Relaxed structures from a DFT study of interstitial N next to interstitial N in HfO2 (P21/c)

They can include metastable forms, forms that only their symmetry keeps from distorting, and reference structures, such as a clean host or a free molecule. Many lattices were held, and may come from another functional. Learned potentials proposed many of the starting structures, and made any amorphous part.

A supercell with the defect (48 Hf, 2 N and 96 O atoms, charge -1, net moment 1 μB), relaxed in HSE06:
146
Lattice="-4.2489 10.3633 -5.2169 4.2489 10.3633 5.2169 11.0918 -5.1816 -5.2374" pbc="T T T"
Hf 7.732 5.388 -8.947
O 6.172 6.493 -7.97
O 6.654 3.846 -7.731
O 6.63 8.986 -7.747
O 8.488 0.883 -7.034
O 8.464 6.006 -7.046
O 3.37 6.072 -7.028
Hf 5.103 10.146 -6.762
Hf 5.081 4.964 -6.729
O 8.286 10.902 -6.743
Hf 7.316 2.376 -6.302
Hf 7.319 7.542 -6.329
Hf 2.195 7.568 -6.317
O 9.106 8.488 -6.062
O 9.036 -1.727 -6.046
O 3.902 3.46 -5.998
O 9.039 3.457 -6.019
O -1.207 8.643 -6.032
O 3.908 8.647 -6.036
O 10.851 -3.949 -5.375
O 10.867 6.406 -5.354
O 10.805 11.655 -5.376
O 5.746 1.254 -5.34
O 10.869 1.274 -5.315
O 0.626 6.442 -5.34
O 5.745 6.444 -5.349
O 0.608 11.618 -5.336
O 5.684 11.599 -5.282
O 6.218 3.921 -5.114
O 1.098 9.109 -5.114
O 6.231 9.095 -5.132
O 2.941 6.903 -4.456
O 8.05 1.721 -4.421
O 8.041 6.901 -4.419
O -2.193 12.09 -4.408
O 2.893 12.1 -4.4
O 8.017 12.118 -4.341
Hf 9.775 -2.381 -4.154
Hf -0.473 7.987 -4.153
Hf 4.649 7.997 -4.16
Hf 4.648 2.796 -4.137
Hf 9.776 2.813 -4.116
Hf 9.771 7.969 -4.142
Hf -0.471 13.181 -4.126
Hf 4.616 13.159 -4.107
Hf 9.747 13.219 -4.12
Hf 12.025 5.431 -3.76
Hf 6.882 0.213 -3.696
Hf 12.009 0.25 -3.657
Hf 1.762 5.399 -3.726
Hf 6.866 5.398 -3.711
Hf 1.739 10.572 -3.695
Hf 6.874 10.561 -3.697
Hf 11.984 10.595 -3.708
Hf 6.885 15.759 -3.69
O 8.581 -0.889 -3.425
O 3.474 4.292 -3.425
O 8.561 4.301 -3.423
O -1.644 9.481 -3.419
O 3.483 9.521 -3.44
O 8.611 9.5 -3.449
O 3.48 14.675 -3.402
O 8.549 14.648 -3.292
O 5.312 6.523 -2.756
O 5.31 1.333 -2.728
O 10.344 1.32 -2.7
N 12.683 2.373 -2.689
O 0.189 6.517 -2.724
O 10.416 6.537 -2.736
O 0.176 11.689 -2.728
O 5.3 11.694 -2.704
O 10.428 11.699 -2.725
O 5.321 16.879 -2.74
O 5.781 -1.333 -2.511
O 5.772 3.848 -2.497
O 0.67 3.87 -2.486
O 10.837 3.908 -2.485
O 0.665 9.028 -2.512
O 5.791 9.032 -2.535
O 10.917 9.038 -2.509
O 0.675 14.189 -2.503
O 5.781 14.204 -2.481
O 2.543 6.079 -1.946
O 12.743 6.057 -1.876
O 2.512 0.89 -1.812
O 7.604 0.856 -1.802
O 7.613 6.052 -1.835
O 2.482 11.227 -1.787
O 7.609 11.205 -1.799
O 2.53 16.425 -1.816
Hf 4.21 -0.213 -1.542
Hf -0.889 4.975 -1.508
Hf 4.207 4.968 -1.548
Hf 9.317 4.97 -1.534
Hf -0.892 10.132 -1.529
Hf 4.218 10.165 -1.54
Hf 9.353 10.155 -1.543
Hf -0.932 15.296 -1.478
Hf 4.226 15.328 -1.527
Hf 1.317 2.381 -1.083
Hf 6.433 2.37 -1.086
Hf 1.346 7.507 -1.117
Hf 11.562 7.545 -1.112
Hf 6.476 7.567 -1.13
Hf 6.443 12.729 -1.078
Hf 1.321 12.757 -1.096
Hf 1.316 17.913 -1.122
Hf 11.477 2.403 -0.949
O 3.075 8.608 -0.895
O 3.028 3.488 -0.79
O 8.139 3.456 -0.8
O 8.198 8.627 -0.839
O 3.051 13.825 -0.82
O 13.071 3.726 -0.531
O 4.948 6.442 -0.169
O 10.003 6.435 -0.133
O 4.86 11.632 -0.107
O 5.409 9.128 0.045
O 0.242 3.949 0.138
O 5.337 3.927 0.111
O 10.395 3.921 0.149
O 0.287 9.071 0.137
O 10.483 9.107 0.097
O 0.226 14.322 0.117
O 5.346 14.282 0.11
O 0.223 19.452 0.077
O 2.271 6.634 0.509
O 7.203 6.907 0.781
O 12.313 6.875 0.769
O 7.183 12.079 0.797
O 1.986 12.24 0.825
O 2.053 17.269 0.781
Hf 3.865 7.96 0.928
Hf 8.908 7.993 1.065
Hf 3.773 13.184 1.091
Hf 6.024 5.393 1.513
O 2.806 9.826 1.503
Hf 5.989 10.581 1.524
O 7.736 9.507 1.78
O 2.629 14.721 1.808
O 2.597 4.305 1.855
O 4.502 6.454 2.463
O 4.463 11.741 2.51
N 2.655 7.993 2.665
O 4.996 9.044 2.68
Hf 3.332 10.113 3.636
